Relaxed structures: Pm-3n V3Si(110) on F-43m CdS(110)

3 cells of V3Si(110) on 4 of CdS(110), with [1-11] along [1-10]; the film is strained by +2.4% and +2.4% in the plane and −1.9% along its normal. The learned potential PET-MAD placed the film on the substrate, for up to three pairs of terminations. DFT then relaxed up to 6 Å on each side of the interface, with the rest of the substrate held and the rest of the film rigid, and the same atoms of each slab alone.

The interface (44 Cd, 44 S, 24 Si and 72 V atoms), relaxed in r2SCAN+rVV10:
184
Lattice="8.2902 0 0 0 11.7241 0 0 0 48" pbc="T T F"
S 2.08 1.59 6.925
S 6.225 1.59 6.925
S 2.08 7.452 6.925
S 6.225 7.452 6.925
Cd 0.007 0.443 7.574
Cd 4.152 0.443 7.574
Cd 0.007 6.305 7.574
Cd 4.152 6.305 7.574
Cd 2.078 2.964 9.022
Cd 6.223 2.964 9.022
Cd 2.078 8.827 9.022
Cd 6.223 8.827 9.022
S 0.005 4.418 9.191
S 4.151 4.418 9.191
S 0.005 10.28 9.191
S 4.151 10.28 9.191
S 2.076 1.511 11.163
S 6.221 1.511 11.163
S 2.076 7.373 11.163
S 6.221 7.373 11.163
Cd 0.003 0.048 11.257
Cd 4.149 0.048 11.257
Cd 0.003 5.91 11.257
Cd 4.149 5.91 11.257
Cd 2.072 2.931 13.267
Cd 6.218 2.931 13.267
S 0 4.396 13.267
S 4.145 4.396 13.267
Cd 2.072 8.793 13.267
Cd 6.218 8.793 13.267
S 0 10.258 13.267
S 4.145 10.258 13.267
Cd 0 0 15.339
Cd 4.145 0 15.339
S 2.072 1.466 15.339
S 6.218 1.466 15.339
Cd 0 5.862 15.339
Cd 4.145 5.862 15.339
S 2.072 7.327 15.339
S 6.218 7.327 15.339
Cd 2.072 2.931 17.412
Cd 6.218 2.931 17.412
S 0 4.396 17.412
S 4.145 4.396 17.412
Cd 2.072 8.793 17.412
Cd 6.218 8.793 17.412
S 0 10.258 17.412
S 4.145 10.258 17.412
Cd 0 0 19.485
Cd 4.145 0 19.485
S 2.072 1.466 19.485
S 6.218 1.466 19.485
Cd 0 5.862 19.485
Cd 4.145 5.862 19.485
S 2.072 7.327 19.485
S 6.218 7.327 19.485
Cd 2.072 2.931 21.557
Cd 6.218 2.931 21.557
S 0 4.396 21.557
S 4.145 4.396 21.557
Cd 2.072 8.793 21.557
Cd 6.218 8.793 21.557
S 0 10.258 21.557
S 4.145 10.258 21.557
S 2.083 7.173 23.482
Cd 4.176 0.038 23.591
Cd 8.251 0.02 23.603
S 2.056 1.442 23.607
S 6.223 1.491 23.605
Cd 4.245 5.865 23.621
Cd 8.181 5.87 23.652
S 6.206 7.454 23.782
Cd 2.363 8.787 25.324
Cd 1.936 3.048 25.511
S 0.245 10.139 25.51
Cd 6.092 2.856 25.747
S 4.08 4.38 25.653
S 8.137 4.423 25.748
S 4.24 10.441 25.734
Cd 6.312 9.021 25.875
S 6.891 0.989 27.37
S 2.583 7.769 27.64
Cd 1.035 11.075 27.722
S 2.58 2.004 27.92
Cd 4.367 11.709 28.047
Cd 3.367 4.784 28.097
Cd 7.312 4.947 28.161
S 6.158 8.596 28.649
V 1.209 6.753 29.242
V 6.874 11.114 29.242
V 6.496 2.255 29.263
V 1.001 3.03 29.252
V 4.22 7.195 29.268
V 2.965 9.529 29.274
V 2.37 0.724 30.011
V 3.857 2.668 30.026
V 5.216 4.689 30.211
V 6.6 6.693 30.16
V 7.988 8.614 30.183
V 0.979 10.579 30.355
V 5.209 0.238 30.738
V 2.376 5.18 30.693
V 7.876 1.289 30.791
V 7.974 4.174 30.765
V 5.076 9.106 30.769
V 2.48 7.996 30.956
Si 1.744 2.732 31.621
Si 5.885 2.693 31.668
Si 0.375 6.593 31.678
Si 4.511 6.631 31.698
Si 3.128 10.54 31.687
Si 7.164 10.562 31.696
V 1.037 0.319 32.419
V 3.807 1.27 32.368
V 3.8 4.186 32.363
V 6.583 5.16 32.398
V 6.556 8.09 32.389
V 0.995 9.065 32.474
V 5.165 10.534 33.247
V 6.547 0.783 33.272
V 7.957 2.722 33.258
V 1.054 4.662 33.252
V 2.437 6.613 33.282
V 3.821 8.571 33.279
V 2.41 2.229 34.073
V 5.18 3.192 34.079
V 5.191 6.137 34.11
V 7.96 7.119 34.107
V 7.96 10.05 34.095
V 2.416 11.026 34.105
Si 0.353 0.76 34.859
Si 4.499 0.761 34.859
Si 3.116 4.668 34.859
Si 7.263 4.669 34.859
Si 1.736 8.577 34.859
Si 5.879 8.576 34.859
V 1.04 3.205 35.647
V 3.803 7.113 35.647
V 6.567 11.021 35.647
V 6.576 2.226 35.65
V 1.05 6.134 35.65
V 3.813 10.042 35.65
V 2.425 0.763 36.46
V 3.805 2.716 36.46
V 5.189 4.671 36.46
V 6.569 6.624 36.46
V 7.952 8.579 36.46
V 1.042 10.532 36.46
V 5.2 0.265 37.313
V 7.938 1.26 37.313
V 7.963 4.173 37.313
V 2.411 5.168 37.313
V 2.436 8.081 37.313
V 5.174 9.076 37.313
Si 1.721 2.725 38.091
Si 5.888 2.708 38.093
Si 0.361 6.617 38.093
Si 4.484 6.633 38.091
Si 3.125 10.524 38.093
Si 7.247 10.541 38.091
V 1.128 0.216 38.828
V 3.719 1.311 38.826
V 3.891 4.124 38.828
V 6.483 5.219 38.826
V 6.654 8.032 38.828
V 0.956 9.127 38.826
V 6.567 0.763 39.679
V 7.951 2.719 39.682
V 1.041 4.671 39.679
V 2.425 6.627 39.682
V 3.804 8.579 39.679
V 5.188 10.535 39.682
V 2.365 2.275 40.567
V 5.246 3.166 40.569
V 5.128 6.183 40.567
V 8.01 7.074 40.569
V 7.892 10.091 40.567
V 2.483 10.982 40.569
Si 0.421 0.718 41.094
Si 4.431 0.813 41.093
Si 3.184 4.626 41.094
Si 7.194 4.721 41.093
Si 5.948 8.534 41.094
Si 1.667 8.629 41.093

The strained slab of Pm-3n V3Si(110) alone (24 Si and 72 V atoms), relaxed in r2SCAN+rVV10:
96
Lattice="8.2902 0 0 0 11.7241 0 0 0 25.6" pbc="T T F"
V 6.423 2.36 6.919
V 1.185 3.126 6.919
V 0.896 6.268 6.919
V 3.949 7.034 6.919
V 3.659 10.175 6.919
V 6.712 10.942 6.919
V 2.42 0.785 7.785
V 3.803 2.739 7.781
V 5.183 4.693 7.785
V 6.566 6.647 7.781
V 7.947 8.601 7.785
V 1.04 10.555 7.781
V 5.26 0.248 8.278
V 7.873 1.325 8.279
V 8.024 4.156 8.278
V 2.347 5.233 8.279
V 2.497 8.064 8.278
V 5.11 9.141 8.279
Si 5.908 2.713 9.289
Si 1.698 2.767 9.288
Si 0.382 6.622 9.289
Si 4.462 6.675 9.288
Si 3.145 10.53 9.289
Si 7.225 10.582 9.288
V 1.049 0.296 9.974
V 3.795 1.275 9.974
V 3.812 4.205 9.974
V 6.558 5.183 9.974
V 6.576 8.113 9.974
V 1.031 9.091 9.974
V 6.567 0.786 10.858
V 7.949 2.74 10.862
V 1.04 4.694 10.858
V 2.422 6.648 10.862
V 3.804 8.602 10.858
V 5.185 10.556 10.862
V 2.422 2.251 11.678
V 5.186 3.228 11.679
V 5.186 6.159 11.678
V 7.949 7.136 11.679
V 7.949 10.067 11.678
V 2.422 11.044 11.679
Si 0.349 0.785 12.442
Si 4.495 0.786 12.442
Si 3.112 4.694 12.442
Si 7.259 4.694 12.442
Si 1.732 8.602 12.442
Si 5.875 8.601 12.442
V 6.572 2.251 13.233
V 1.036 3.23 13.23
V 1.046 6.159 13.233
V 3.799 7.138 13.23
V 3.809 10.067 13.233
V 6.563 11.046 13.23
V 2.421 0.788 14.043
V 3.801 2.741 14.043
V 5.185 4.696 14.043
V 6.565 6.649 14.043
V 7.948 8.604 14.043
V 1.038 10.557 14.043
V 5.196 0.29 14.896
V 7.934 1.285 14.896
V 7.959 4.198 14.896
V 2.407 5.193 14.896
V 2.432 8.106 14.896
V 5.17 9.101 14.896
Si 1.717 2.75 15.674
Si 5.884 2.733 15.676
Si 0.357 6.641 15.676
Si 4.48 6.658 15.674
Si 3.121 10.55 15.676
Si 7.244 10.566 15.674
V 1.124 0.241 16.41
V 3.715 1.336 16.409
V 3.887 4.149 16.41
V 6.479 5.244 16.409
V 6.651 8.057 16.41
V 0.952 9.152 16.409
V 6.563 0.788 17.262
V 7.947 2.744 17.265
V 1.037 4.697 17.262
V 2.421 6.652 17.265
V 3.8 8.604 17.262
V 5.184 10.56 17.265
V 2.361 2.3 18.15
V 5.242 3.191 18.152
V 5.124 6.208 18.15
V 8.006 7.099 18.152
V 7.888 10.116 18.15
V 2.479 11.007 18.152
Si 0.417 0.743 18.676
Si 4.427 0.838 18.675
Si 3.18 4.651 18.676
Si 7.19 4.746 18.675
Si 5.944 8.559 18.676
Si 1.663 8.654 18.675

The interface (44 Cd, 44 S, 24 Si and 72 V atoms), relaxed in r2SCAN+rVV10:
184
Lattice="8.2902 0 0 0 11.7241 0 0 0 48" pbc="T T F"
S 2.08 1.59 6.588
S 6.225 1.59 6.588
S 2.08 7.452 6.588
S 6.225 7.452 6.588
Cd 0.007 0.443 7.237
Cd 4.152 0.443 7.237
Cd 0.007 6.305 7.237
Cd 4.152 6.305 7.237
Cd 2.078 2.964 8.685
Cd 6.223 2.964 8.685
Cd 2.078 8.827 8.685
Cd 6.223 8.827 8.685
S 0.005 4.418 8.854
S 4.151 4.418 8.854
S 0.005 10.28 8.854
S 4.151 10.28 8.854
S 2.076 1.511 10.826
S 6.221 1.511 10.826
S 2.076 7.373 10.826
S 6.221 7.373 10.826
Cd 0.003 0.048 10.92
Cd 4.149 0.048 10.92
Cd 0.003 5.91 10.92
Cd 4.149 5.91 10.92
Cd 2.072 2.931 12.93
Cd 6.218 2.931 12.93
S 0 4.396 12.93
S 4.145 4.396 12.93
Cd 2.072 8.793 12.93
Cd 6.218 8.793 12.93
S 0 10.258 12.93
S 4.145 10.258 12.93
Cd 0 0 15.003
Cd 4.145 0 15.003
S 2.072 1.466 15.003
S 6.218 1.466 15.003
Cd 0 5.862 15.003
Cd 4.145 5.862 15.003
S 2.072 7.327 15.003
S 6.218 7.327 15.003
Cd 2.072 2.931 17.075
Cd 6.218 2.931 17.075
S 0 4.396 17.075
S 4.145 4.396 17.075
Cd 2.072 8.793 17.075
Cd 6.218 8.793 17.075
S 0 10.258 17.075
S 4.145 10.258 17.075
Cd 0 0 19.148
Cd 4.145 0 19.148
S 2.072 1.466 19.148
S 6.218 1.466 19.148
Cd 0 5.862 19.148
Cd 4.145 5.862 19.148
S 2.072 7.327 19.148
S 6.218 7.327 19.148
Cd 2.072 2.931 21.221
Cd 6.218 2.931 21.221
S 0 4.396 21.221
S 4.145 4.396 21.221
Cd 2.072 8.793 21.221
Cd 6.218 8.793 21.221
S 0 10.258 21.221
S 4.145 10.258 21.221
Cd 0.043 0.058 23.231
Cd 4.149 0.132 23.218
Cd 4.112 5.879 23.246
S 6.242 7.264 23.247
S 6.258 1.492 23.277
Cd 0.073 5.839 23.299
S 2.087 7.371 23.325
S 2.066 1.556 23.396
Cd 6.319 9.12 24.854
S 4.237 4.211 25.136
S 4.169 10.278 25.237
S 0.1 10.336 25.341
Cd 2.12 8.806 25.448
Cd 1.963 3.104 25.458
S 8.208 4.562 25.451
Cd 6.345 2.737 25.61
Cd 7.528 0.536 26.858
Cd 4.15 5.684 27.096
S 2.126 7.299 27.473
Cd 4.897 11.083 27.519
Cd 0.18 5.441 27.862
S 2.271 3.54 28.205
Si 0.298 1.839 28.914
Si 3.052 9.835 28.933
Si 5.922 5.845 28.98
S 7.454 9.729 29.031
S 4.832 1.941 29.068
V 3.881 7.385 29.41
V 1.02 8.142 29.428
V 1.141 11.292 29.442
V 6.57 0.338 29.47
V 6.74 3.47 29.471
V 4.002 4.201 29.511
V 2.469 1.949 30.236
V 1.082 3.881 30.256
V 5.23 9.762 30.287
V 3.873 0.009 30.366
V 6.656 7.826 30.372
V 7.965 5.843 30.517
V 2.55 6.365 31.007
V 7.953 1.397 31.207
V 5.324 2.471 31.247
V 5.215 5.311 31.221
V 2.425 9.194 31.152
V 8.072 10.296 31.197
Si 3.176 3.871 31.929
Si 4.541 7.796 31.9
Si 1.811 11.699 31.927
Si 7.348 3.862 31.976
Si 0.432 7.822 31.955
Si 5.945 11.689 31.96
V 3.855 1.414 32.715
V 1.147 2.424 32.686
V 1.154 5.363 32.67
V 6.655 6.362 32.703
V 6.609 9.247 32.708
V 3.895 10.233 32.694
V 2.502 7.802 33.541
V 6.636 1.934 33.579
V 5.245 3.881 33.578
V 3.87 5.84 33.556
V 1.107 9.743 33.564
V 8.026 11.704 33.552
V 2.498 0.477 34.384
V 2.487 3.397 34.383
V 8.025 4.385 34.384
V 8.013 7.306 34.383
V 5.262 8.293 34.384
V 5.25 11.213 34.383
Si 0.419 1.937 35.172
Si 4.566 1.936 35.172
Si 1.802 5.844 35.172
Si 5.946 5.845 35.172
Si 3.182 9.753 35.172
Si 7.329 9.752 35.172
V 6.643 0.471 35.962
V 6.633 3.401 35.96
V 3.879 4.38 35.962
V 3.869 7.309 35.96
V 1.116 8.287 35.962
V 1.106 11.217 35.96
V 2.491 1.932 36.764
V 1.107 3.889 36.765
V 8.018 5.84 36.764
V 6.634 7.797 36.765
V 5.255 9.748 36.764
V 3.871 11.705 36.765
V 5.271 2.436 37.618
V 2.508 6.344 37.618
V 8.035 10.252 37.618
V 8.043 1.465 37.652
V 5.28 5.373 37.652
V 2.516 9.281 37.652
Si 3.174 3.883 38.359
Si 7.328 3.892 38.371
Si 0.411 7.791 38.359
Si 4.565 7.8 38.371
Si 1.801 11.708 38.371
Si 5.938 11.7 38.359
V 3.784 1.385 39.174
V 1.021 5.293 39.174
V 6.547 9.201 39.174
V 1.184 2.474 39.326
V 6.711 6.382 39.326
V 3.948 10.29 39.326
V 6.597 1.926 39.913
V 5.234 3.856 39.918
V 3.833 5.834 39.913
V 2.47 7.764 39.918
V 1.07 9.742 39.913
V 7.997 11.672 39.918
V 2.481 0.448 40.763
V 2.658 3.517 40.801
V 8.007 4.356 40.763
V 8.185 7.425 40.801
V 5.244 8.264 40.763
V 5.421 11.333 40.801
Si 4.533 1.91 41.457
Si 1.769 5.818 41.457
Si 7.296 9.726 41.457

The strained slab of Pm-3n V3Si(110) alone (24 Si and 72 V atoms), relaxed in r2SCAN+rVV10:
96
Lattice="8.2902 0 0 0 11.7241 0 0 0 25.6" pbc="T T F"
Si 0.491 2.015 6.477
Si 6.016 5.924 6.477
Si 3.256 9.832 6.475
V 6.917 3.629 7.143
V 4.154 7.538 7.141
V 1.393 11.444 7.142
V 6.705 0.556 7.222
V 3.918 4.497 7.221
V 1.173 8.386 7.221
V 3.895 0.022 8.05
V 2.53 1.953 8.044
V 1.132 3.931 8.047
V 8.061 5.86 8.04
V 6.66 7.836 8.05
V 5.295 9.769 8.043
V 5.365 2.502 8.677
V 2.602 6.411 8.673
V 8.127 10.321 8.674
V 7.987 1.434 8.758
V 5.227 5.338 8.758
V 2.461 9.25 8.757
Si 1.812 0.003 9.602
Si 5.987 0.015 9.601
Si 3.224 3.923 9.601
Si 7.34 3.911 9.603
Si 0.46 7.831 9.6
Si 4.577 7.817 9.602
V 3.913 1.481 10.316
V 1.145 2.462 10.329
V 1.148 5.387 10.318
V 6.672 6.37 10.329
V 6.675 9.295 10.317
V 3.909 10.277 10.328
V 8.046 0 11.2
V 6.648 1.968 11.194
V 5.282 3.908 11.199
V 3.885 5.876 11.195
V 2.519 7.816 11.2
V 1.122 9.784 11.195
V 2.517 0.501 12.011
V 2.506 3.422 12.011
V 8.044 4.409 12.011
V 8.032 7.33 12.011
V 5.28 8.317 12.011
V 5.269 11.238 12.011
Si 0.438 1.961 12.799
Si 4.584 1.96 12.799
Si 1.821 5.869 12.799
Si 5.965 5.869 12.799
Si 3.201 9.777 12.799
Si 7.348 9.777 12.799
V 6.661 0.496 13.59
V 6.652 3.425 13.587
V 3.898 4.404 13.59
V 3.888 7.333 13.587
V 1.135 8.312 13.59
V 1.125 11.241 13.587
V 3.889 0.005 14.392
V 2.51 1.957 14.391
V 1.126 3.913 14.392
V 8.037 5.865 14.391
V 6.653 7.821 14.392
V 5.274 9.773 14.391
V 5.29 2.46 15.246
V 2.527 6.368 15.246
V 8.054 10.276 15.246
V 8.062 1.489 15.28
V 5.298 5.397 15.28
V 2.535 9.305 15.28
Si 1.82 0.008 15.999
Si 5.956 0 15.986
Si 3.193 3.908 15.986
Si 7.347 3.916 15.999
Si 0.43 7.816 15.986
Si 4.583 7.824 15.999
V 3.803 1.409 16.801
V 1.04 5.317 16.801
V 6.566 9.225 16.801
V 1.203 2.498 16.953
V 6.73 6.406 16.953
V 3.967 10.314 16.953
V 6.616 1.95 17.54
V 5.253 3.88 17.545
V 3.852 5.858 17.54
V 2.489 7.788 17.545
V 1.089 9.766 17.54
V 8.016 11.696 17.545
V 2.499 0.472 18.391
V 2.677 3.541 18.428
V 8.026 4.38 18.391
V 8.204 7.449 18.428
V 5.263 8.288 18.391
V 5.44 11.357 18.428
Si 4.551 1.934 19.084
Si 1.788 5.842 19.084
Si 7.315 9.75 19.084
